Relaxed surfaces of LaCa3Fe8As8 (C2/m)

Miller indices refer to the conventional cell with roughly a = 10.8 Å, b = 11.3 Å, c = 6.7 Å, beta = 113.9°. A slab's termination, or an adsorbate's site, needn't be the most stable one. Unless it was free, the lattice is the bulk crystal's, which may come from another functional.

A (001) slab (24 As, 9 Ca, 24 Fe and 3 La atoms, net moment 0.4 μB), relaxed in r2SCAN with the first 20 atoms held:
60
Lattice="7.8061 0 0 0.3082 7.8 0 0 0 32.4031" pbc="T T F"
As 6.084 5.848 13.945
As 2.023 1.944 13.958
As 5.925 1.95 13.979
As 2.182 5.843 13.979
Fe 1.935 0.003 15.398
Fe 0.079 1.934 15.398
Fe 3.969 1.953 15.396
Fe 2.108 3.888 15.396
Fe 5.997 3.908 15.393
Fe 4.141 5.838 15.393
Fe 8.023 5.855 15.396
Fe 6.167 7.786 15.396
As 4.054 3.897 16.834
As 7.958 3.891 16.813
As 4.202 7.798 16.813
As 8.107 7.793 16.846
Ca 2.019 1.941 18.458
Ca 5.922 1.941 18.458
Ca 2.173 5.841 18.458
La 6.076 5.841 18.458
As 0.001 0.001 7.849
As 3.866 0.004 7.863
As 0.156 3.862 7.863
As 4.065 3.908 7.856
Fe 6.027 3.755 9.246
Fe 3.99 5.874 9.246
Fe 7.904 5.859 9.233
Fe 6.167 7.667 9.233
Fe 7.791 1.934 9.281
Fe 3.853 1.975 9.254
Fe 2.126 3.772 9.254
Fe 2.24 7.708 9.281
As 5.816 1.824 10.709
As 1.926 1.852 10.744
As 2.052 5.74 10.709
As 5.955 5.724 10.701
Ca 4.01 3.855 12.291
Ca 7.91 3.855 12.265
Ca 4.165 7.752 12.265
La 8.072 7.76 12.307
As 4.055 3.898 20.047
As 8.096 7.782 20.046
As 7.948 3.897 20.177
As 4.208 7.788 20.177
Fe 1.895 0.044 21.509
Fe 0.119 1.892 21.509
Fe 3.924 2.004 21.54
Fe 2.158 3.842 21.54
Fe 7.972 5.89 21.533
Fe 6.201 7.733 21.533
Fe 5.94 3.963 21.559
Fe 4.194 5.779 21.559
As 5.948 1.924 22.972
As 2.157 5.867 22.972
As 2.002 1.925 23.129
As 6.101 5.865 23.177
Ca 3.892 0.001 24.043
Ca 0.155 3.889 24.043
Ca 0.001 0.001 24.054
La 4.046 3.89 24.105

A (001) slab (16 As, 6 Ca, 16 Fe and 2 La atoms, net moment 0.2 μB), relaxed in r2SCAN with the first 20 atoms held:
40
Lattice="7.8061 0 0 0.3082 7.8 0 0 0 26.2781" pbc="T T F"
As 2.03 1.952 10.721
As 5.932 1.957 10.688
As 2.189 5.85 10.688
As 6.092 5.856 10.709
La 0 0 12.333
Ca 3.903 0 12.333
Ca 0.154 3.9 12.333
Ca 4.057 3.9 12.333
As 6.084 5.848 13.945
As 2.023 1.944 13.958
As 5.925 1.95 13.979
As 2.182 5.843 13.979
Fe 1.935 0.003 15.398
Fe 0.079 1.934 15.398
Fe 3.969 1.953 15.396
Fe 2.108 3.888 15.396
Fe 5.997 3.908 15.393
Fe 4.141 5.838 15.393
Fe 8.023 5.855 15.396
Fe 6.167 7.786 15.396
As 3.942 3.79 7.845
As 7.836 3.778 7.839
As 4.084 7.68 7.839
As 7.998 7.688 7.856
Fe 5.712 0.015 9.24
Fe 3.982 1.815 9.237
Fe 1.971 3.908 9.237
Fe 5.878 3.916 9.245
Fe 0.241 5.707 9.24
Fe 4.145 5.719 9.245
Fe 1.824 0.018 9.252
Fe 0.09 1.822 9.252
As 3.879 0.016 16.886
As 0.169 3.875 16.886
As 0.011 0.01 16.959
As 4.037 3.881 16.952
Ca 2.027 1.949 17.922
Ca 5.925 1.949 17.908
Ca 2.181 5.844 17.908
La 6.079 5.844 17.959

A (001) slab (16 As, 6 Ca, 16 Fe and 2 La atoms, net moment 0.5 μB), relaxed in r2SCAN with the first 20 atoms held:
40
Lattice="7.8061 0 0 0.3082 7.8 0 0 0 26.2781" pbc="T T F"
As 3.942 3.79 6.595
As 7.836 3.778 6.589
As 4.084 7.68 6.589
As 7.998 7.688 6.606
Fe 1.824 0.018 8.002
Fe 5.712 0.015 7.99
Fe 0.09 1.822 8.002
Fe 3.982 1.815 7.987
Fe 1.971 3.908 7.987
Fe 5.878 3.916 7.995
Fe 0.241 5.707 7.99
Fe 4.145 5.719 7.995
As 5.932 1.957 9.438
As 2.189 5.85 9.438
As 2.03 1.952 9.471
As 6.092 5.856 9.459
La 0 0 11.083
Ca 3.903 0 11.083
Ca 0.154 3.9 11.083
Ca 4.057 3.9 11.083
As 1.995 1.918 12.676
As 6.066 5.831 12.676
As 5.901 1.911 12.803
As 2.143 5.821 12.803
Fe 3.905 1.965 14.143
Fe 2.117 3.824 14.143
Fe 1.852 0.022 14.154
Fe 0.095 1.85 14.154
Fe 5.921 3.933 14.164
Fe 4.164 5.761 14.164
Fe 7.948 5.882 14.194
Fe 6.191 7.709 14.194
As 7.944 3.84 15.598
As 4.151 7.787 15.598
As 4.002 3.847 15.762
As 8.102 7.788 15.808
Ca 2 1.923 16.68
Ca 5.888 1.92 16.67
Ca 2.151 5.808 16.67
La 6.046 5.812 16.727

A (001) slab with H added as an adsorbate (16 As, 6 Ca, 16 Fe, 1 H and 2 La atoms, net moment 0.8 μB), relaxed in r2SCAN with the first 20 atoms held:
41
Lattice="7.8061 0 0 0.3082 7.8 0 0 0 26.2781" pbc="T T F"
Ca 2.027 1.949 7.106
Ca 5.925 1.949 7.12
Ca 2.181 5.844 7.12
La 6.079 5.844 7.069
As 0.011 0.01 8.07
As 3.879 0.016 8.142
As 0.169 3.875 8.142
As 4.037 3.881 8.076
Fe 1.935 0.003 9.63
Fe 0.079 1.934 9.63
Fe 3.969 1.953 9.633
Fe 2.108 3.888 9.633
Fe 5.997 3.908 9.635
Fe 4.141 5.838 9.635
Fe 8.023 5.855 9.633
Fe 6.167 7.786 9.633
As 5.925 1.95 11.05
As 2.182 5.843 11.05
As 2.023 1.944 11.07
As 6.084 5.848 11.083
La 0.039 0.031 12.795
Ca 3.937 0.026 12.83
Ca 0.188 3.926 12.83
Ca 4.081 3.916 12.78
As 2.088 1.999 14.324
As 5.98 2.008 14.292
As 2.252 5.887 14.293
As 6.165 5.917 14.392
Fe 1.964 0.04 15.765
Fe 5.823 0.107 15.833
Fe 0.126 1.946 15.763
Fe 4.041 1.897 15.792
Fe 6.093 3.929 15.791
Fe 2.065 3.954 15.792
Fe 0.347 5.799 15.833
Fe 4.177 5.922 15.79
As 4.085 3.917 17.083
As 0.025 0.011 17.163
As 3.874 0.004 17.228
As 0.168 3.855 17.228
H 4.099 3.932 18.579

A (001) slab (16 As, 6 Ca, 16 Fe and 2 La atoms, net moment 0.9 μB), relaxed in r2SCAN with the first 20 atoms held:
40
Lattice="7.8061 0 0 0.3082 7.8 0 0 0 26.2781" pbc="T T F"
Ca 2.027 1.949 7.106
Ca 5.925 1.949 7.12
Ca 2.181 5.844 7.12
La 6.079 5.844 7.069
As 0.011 0.01 8.07
As 3.879 0.016 8.142
As 0.169 3.875 8.142
As 4.037 3.881 8.076
Fe 1.935 0.003 9.63
Fe 0.079 1.934 9.63
Fe 3.969 1.953 9.633
Fe 2.108 3.888 9.633
Fe 5.997 3.908 9.635
Fe 4.141 5.838 9.635
Fe 8.023 5.855 9.633
Fe 6.167 7.786 9.633
As 5.925 1.95 11.05
As 2.182 5.843 11.05
As 2.023 1.944 11.07
As 6.084 5.848 11.083
La 0.07 0.068 12.78
Ca 3.972 0.072 12.802
Ca 0.228 3.966 12.802
Ca 4.12 3.961 12.792
As 2.164 2.081 14.326
As 6.051 2.085 14.302
As 2.322 5.966 14.303
As 6.223 5.982 14.352
Fe 1.994 0.125 15.761
Fe 5.852 0.16 15.803
Fe 0.202 1.987 15.76
Fe 4.123 1.958 15.812
Fe 2.12 4.043 15.812
Fe 6.041 4.021 15.78
Fe 0.39 5.841 15.803
Fe 4.256 5.876 15.781
As 0.048 0.046 17.151
As 3.915 0.016 17.199
As 0.171 3.91 17.199
As 4.106 3.946 17.185

A (001) slab with CO added as an adsorbate (16 As, 1 C, 6 Ca, 16 Fe, 2 La and 1 O atoms, net moment 1.7 μB), relaxed in r2SCAN with the first 20 atoms held:
42
Lattice="7.8061 0 0 0.3082 7.8 0 0 0 26.2781" pbc="T T F"
Ca 2.027 1.949 7.106
Ca 5.925 1.949 7.12
Ca 2.181 5.844 7.12
La 6.079 5.844 7.069
As 0.011 0.01 8.07
As 3.879 0.016 8.142
As 0.169 3.875 8.142
As 4.037 3.881 8.076
Fe 1.935 0.003 9.63
Fe 0.079 1.934 9.63
Fe 3.969 1.953 9.633
Fe 2.108 3.888 9.633
Fe 5.997 3.908 9.635
Fe 4.141 5.838 9.635
Fe 8.023 5.855 9.633
Fe 6.167 7.786 9.633
As 5.925 1.95 11.05
As 2.182 5.843 11.05
As 2.023 1.944 11.07
As 6.084 5.848 11.083
La 0.076 0.054 12.758
Ca 3.94 0.076 12.797
Ca 0.213 3.931 12.805
Ca 4.061 3.981 12.835
As 6.186 5.905 14.221
As 6.013 2.038 14.255
As 2.071 2.015 14.404
As 2.308 6.165 14.439
Fe 5.843 0.06 15.604
Fe 6.052 3.974 15.7
Fe 2.064 4.069 15.714
Fe 4.259 5.842 15.709
Fe 0.289 5.904 15.711
Fe 4.117 1.864 15.767
Fe 0.09 1.985 15.843
Fe 1.937 0.272 16.242
As 4.089 3.907 17.053
As 7.948 4.005 17.148
As 4.446 7.633 17.228
As 7.892 7.747 17.203
C 2.022 1.143 17.788
O 2.052 1.65 18.824
